Relaxed structures: R-3m Sb(0001) on Fm-3m Pd(111)

4 cells of Sb(0001) on 9 of Pd(111), with [11-20] along [10-1]; the film is strained by −4.5% and −4.5% in the plane and +6.3% along its normal. The learned potential PET-MAD placed the film on the substrate, for up to three pairs of terminations. DFT then relaxed up to 6 Å on each side of the interface, with the rest of the substrate held and the rest of the film rigid, and the same atoms of each slab alone.

The interface (Pd54Sb32), relaxed in r2SCAN+rVV10:
86
Lattice="8.2673 0 0 -4.1336 7.1597 0 0 0 40.32" pbc="T T F"
Pd 1.381 0.795 6.682
Pd 4.136 0.795 6.682
Pd 6.892 0.795 6.682
Pd 0.003 3.182 6.682
Pd 2.758 3.182 6.682
Pd 5.514 3.182 6.682
Pd -1.375 5.568 6.682
Pd 1.381 5.568 6.682
Pd 4.136 5.568 6.682
Pd 0.001 1.588 8.938
Pd 2.757 1.588 8.938
Pd 5.513 1.588 8.938
Pd -1.377 3.975 8.938
Pd 1.379 3.975 8.938
Pd 4.135 3.975 8.938
Pd -2.755 6.361 8.938
Pd 0.001 6.361 8.938
Pd 2.757 6.361 8.938
Pd 0 0 11.165
Pd 2.756 0 11.165
Pd 5.512 0 11.165
Pd -1.378 2.387 11.165
Pd 1.378 2.387 11.165
Pd 4.134 2.387 11.165
Pd -2.756 4.773 11.165
Pd 0 4.773 11.165
Pd 2.756 4.773 11.165
Pd 1.351 0.812 13.409
Pd 4.102 0.81 13.395
Pd 6.875 0.805 13.403
Pd -0.015 3.191 13.402
Pd 2.725 3.195 13.399
Pd 5.489 3.196 13.373
Pd -1.405 5.59 13.395
Pd 1.353 5.584 13.416
Pd 4.107 5.59 13.4
Pd 5.499 1.58 15.592
Pd -1.374 3.995 15.591
Pd 4.109 3.992 15.584
Pd 0.006 1.588 15.681
Pd 2.712 1.585 15.661
Pd 1.367 3.977 15.681
Pd -2.772 6.406 15.661
Pd -0.031 6.383 15.668
Pd 2.751 6.375 15.682
Pd 4.145 2.41 17.773
Pd 6.846 2.412 17.793
Pd 5.497 4.752 17.772
Pd 5.497 0.035 17.934
Pd -0.038 4.768 17.93
Pd 2.777 4.761 17.958
Pd 2.74 0.009 18.11
Pd 8.244 0.005 18.114
Pd 1.361 2.405 18.114
Sb 1.349 5.578 20.016
Sb -0.55 1.902 20.091
Sb 3.26 1.913 20.073
Sb -2.789 5.756 20.074
Sb 5.483 0.824 21.657
Sb -0.735 4.375 21.658
Sb 3.437 4.373 21.665
Sb 1.364 0.797 21.98
Sb 5.518 3.168 24.043
Sb 1.383 3.175 24.055
Sb -0.671 6.741 24.05
Sb 3.445 6.746 24.055
Sb -0.661 1.963 25.694
Sb 3.473 1.963 25.694
Sb -2.728 5.543 25.694
Sb 1.406 5.543 25.694
Sb 1.406 0.77 28.1
Sb 5.539 0.77 28.1
Sb -0.661 4.35 28.1
Sb 3.473 4.35 28.1
Sb 1.408 3.159 29.694
Sb 5.541 3.159 29.694
Sb -0.659 6.739 29.694
Sb 3.475 6.739 29.694
Sb -0.663 1.966 32.177
Sb 3.47 1.966 32.177
Sb -2.73 5.546 32.177
Sb 1.404 5.546 32.177
Sb 1.403 0.773 33.777
Sb 5.537 0.773 33.777
Sb -0.664 4.353 33.777
Sb 3.47 4.353 33.777

The strained slab of R-3m Sb(0001) alone (Sb32), relaxed in r2SCAN+rVV10:
32
Lattice="8.2673 0 0 -4.1336 7.1597 0 0 0 26.88" pbc="T T F"
Sb -0.766 2.018 6.529
Sb 3.368 2.018 6.529
Sb -2.833 5.597 6.53
Sb 1.301 5.598 6.53
Sb 1.306 0.822 8.12
Sb 5.44 0.822 8.12
Sb -0.76 4.401 8.121
Sb 3.373 4.401 8.12
Sb 1.35 3.181 10.653
Sb 5.483 3.181 10.653
Sb -0.717 6.761 10.653
Sb 3.416 6.761 10.653
Sb -0.707 1.982 12.242
Sb 3.426 1.982 12.242
Sb -2.774 5.562 12.242
Sb 1.36 5.562 12.242
Sb 1.36 0.789 14.647
Sb 5.493 0.789 14.647
Sb -0.707 4.369 14.647
Sb 3.426 4.369 14.647
Sb 1.362 3.178 16.241
Sb 5.495 3.178 16.241
Sb -0.705 6.758 16.241
Sb 3.429 6.758 16.241
Sb -0.709 1.985 18.724
Sb 3.424 1.985 18.724
Sb -2.776 5.565 18.724
Sb 1.357 5.565 18.724
Sb 1.357 0.792 20.324
Sb 5.491 0.792 20.324
Sb -0.71 4.372 20.324
Sb 3.424 4.372 20.324
